Relaxed crystal structures

GdAg3Se3 (R-3), relaxed in r2SCAN:
{"group": "R-3", "cell": {"a": 7.457, "c": 20.94}, "sites": [["Ag", "18f", 0.0034, 0.3436, 0.3719], ["Gd", "6c", 0, 0, 0.1665], ["Se", "18f", 0.0023, 0.6698, 0.7598]]}

Tl3GdI6 (C2), relaxed in r2SCAN:
{"group": "C2", "cell": {"a": 8.617, "b": 14.49, "c": 8.252, "beta": 110.64}, "sites": [["Tl", "2a", 0, 0, 0], ["Tl", "2a", 0, 0.3294, 0], ["Tl", "2b", 0, 0.8401, 0.5], ["Gd", "2a", 0, 0.6623, 0], ["I", "4c", 0.2074, 0.6632, 0.763], ["I", "4c", 0.2274, 0.8116, 0.2298], ["I", "4c", 0.2273, 0.5143, 0.2317]]}

Tl3GdI6 (P21/c), relaxed in r2SCAN:
{"group": "P2_1/c", "cell": {"a": 14.812, "b": 8.914, "c": 14.3, "beta": 111.49}, "sites": [["Gd", "2a", 0, 0, 0], ["Gd", "2d", 0.5, 0, 0.5], ["Tl", "4e", 0.3166, 0.0507, 0.7213], ["Tl", "4e", 0.119, 0.6151, 0.8395], ["Tl", "4e", 0.3158, 0.5556, 0.5929], ["I", "4e", 0.1115, 0.013, 0.8587], ["I", "4e", 0.16, 0.153, 0.1717], ["I", "4e", 0.108, 0.7021, 0.0825], ["I", "4e", 0.6461, 0.2407, 0.6135], ["I", "4e", 0.6744, 0.8183, 0.5003], ["I", "4e", 0.5117, 0.8472, 0.6974]]}

GdHO (Pnma), relaxed in r2SCAN:
{"group": "Pnma", "cell": {"a": 7.639, "b": 3.822, "c": 5.406}, "sites": [["Gd", "4c", 0.1264, 0.25, 0.2775], ["O", "4c", 0.3573, 0.25, 0.0091], ["H", "4c", 0.3968, 0.25, 0.5095]]}

GdTeBr (Pmmn), relaxed in r2SCAN:
{"group": "Pmmn", "origin": 2, "cell": {"a": 4.308, "b": 6.155, "c": 8.414}, "sites": [["Gd", "2a", 0.25, 0.25, 0.148], ["Te", "2b", 0.25, 0.75, 0.1204], ["Br", "2b", 0.25, 0.75, 0.6299]]}
